Relaxed structures from a DFT study of the aqueous cleavage of the Si-O bond of Si(CH3)3-OSi(CH3)3 by water; 3 further explicit waters

They can include metastable forms and fragments. Learned potentials proposed many of the starting structures.

The reactants' complex (6 C, 26 H, 5 O and 2 Si atoms, singlet), relaxed in B3LYP-D4 in a continuum of water:
39
pbc="F F F"
C -0.778 -3.418 1.257
Si -0.093 -1.69 1.424
C -1.213 -0.632 2.48
C 1.629 -1.738 2.136
O 0.015 -1.004 -0.099
Si -1.045 -0.38 -1.235
C -2.642 -1.347 -1.198
C -1.358 1.41 -0.813
C -0.215 -0.549 -2.895
O 2.067 2.459 -2.257
O 1.611 2.326 1.62
O 1.245 4.238 -0.33
O 2.376 0.525 -0.354
H -0.144 -4.029 0.593
H -0.815 -3.913 2.242
H -1.798 -3.408 0.842
H -0.824 0.397 2.556
H -1.284 -1.044 3.501
H -2.231 -0.582 2.062
H 1.615 -2.258 3.109
H 2.322 -2.28 1.472
H 2.028 -0.725 2.298
H -3.342 -0.941 -1.947
H -2.473 -2.411 -1.43
H -3.129 -1.283 -0.211
H -0.419 1.983 -0.805
H -2.034 1.872 -1.553
H -1.825 1.502 0.18
H -0.029 -1.609 -3.135
H 0.751 -0.02 -2.916
H -0.853 -0.126 -3.689
H 1.337 2.219 -2.847
H 1.545 3.675 -1.088
H 0.735 2.03 1.91
H 1.435 3.07 0.992
H 1.873 4.974 -0.294
H 1.628 -0.109 -0.335
H 2.162 1.686 -1.641
H 2.173 1.128 0.4

The products' complex (6 C, 26 H, 5 O and 2 Si atoms, singlet), relaxed in B3LYP-D4 in a continuum of water:
39
pbc="F F F"
C -0.715 1.539 -1.617
Si 1.014 0.839 -1.726
C 1.009 -0.752 -2.702
C 2.198 2.075 -2.464
O 1.592 0.545 -0.176
Si -0.788 -2.183 1.144
C 0.655 -3.211 0.569
C -2.106 -2.049 -0.173
C -1.523 -2.86 2.721
O 2.207 2.748 1.279
O -0.15 -0.658 1.447
O -1.866 1.365 1.903
O -0.349 3.624 1.689
H -1.405 0.821 -1.145
H -1.102 1.769 -2.624
H -0.729 2.468 -1.025
H 0.326 -1.49 -2.253
H 0.676 -0.569 -3.738
H 2.017 -1.197 -2.741
H 2.204 3.013 -1.886
H 3.226 1.677 -2.483
H 1.908 2.315 -3.5
H 0.333 -4.244 0.357
H 1.443 -3.252 1.339
H 1.094 -2.796 -0.352
H -2.562 -3.034 -0.367
H -2.908 -1.361 0.142
H -1.685 -1.674 -1.119
H -0.762 -2.933 3.516
H -2.337 -2.212 3.086
H -1.94 -3.867 2.555
H -2.5 1.372 1.17
H 2.628 2.464 2.104
H 0.976 0.052 0.432
H 0.589 3.336 1.545
H 2.045 1.914 0.767
H -1.343 2.201 1.797
H -0.578 4.129 0.894
H -0.794 0.076 1.634

A reactant or product on its own (6 C, 18 H, 1 O and 2 Si atoms, singlet), relaxed in B3LYP-D4 in a continuum of water:
27
pbc="F F F"
C -1.591 -2.694 0.207
Si -0.609 -1.324 -0.591
C -1.7 -0.279 -1.69
C 0.818 -2.022 -1.574
O -0.004 -0.38 0.636
Si 0.607 1.143 0.894
C 1.768 1.582 -0.503
C -0.81 2.358 0.962
C 1.515 1.102 2.523
H -2.014 -3.367 -0.558
H -2.425 -2.289 0.803
H -0.955 -3.299 0.875
H -1.131 0.549 -2.145
H -2.123 -0.887 -2.508
H -2.538 0.156 -1.121
H 1.41 -1.218 -2.039
H 1.491 -2.613 -0.93
H 0.45 -2.683 -2.377
H 2.197 2.587 -0.353
H 2.601 0.862 -0.567
H 1.241 1.58 -1.472
H -1.361 2.378 0.007
H -1.522 2.091 1.761
H -0.44 3.378 1.162
H 1.937 2.094 2.757
H 0.84 0.818 3.346
H 2.346 0.377 2.496
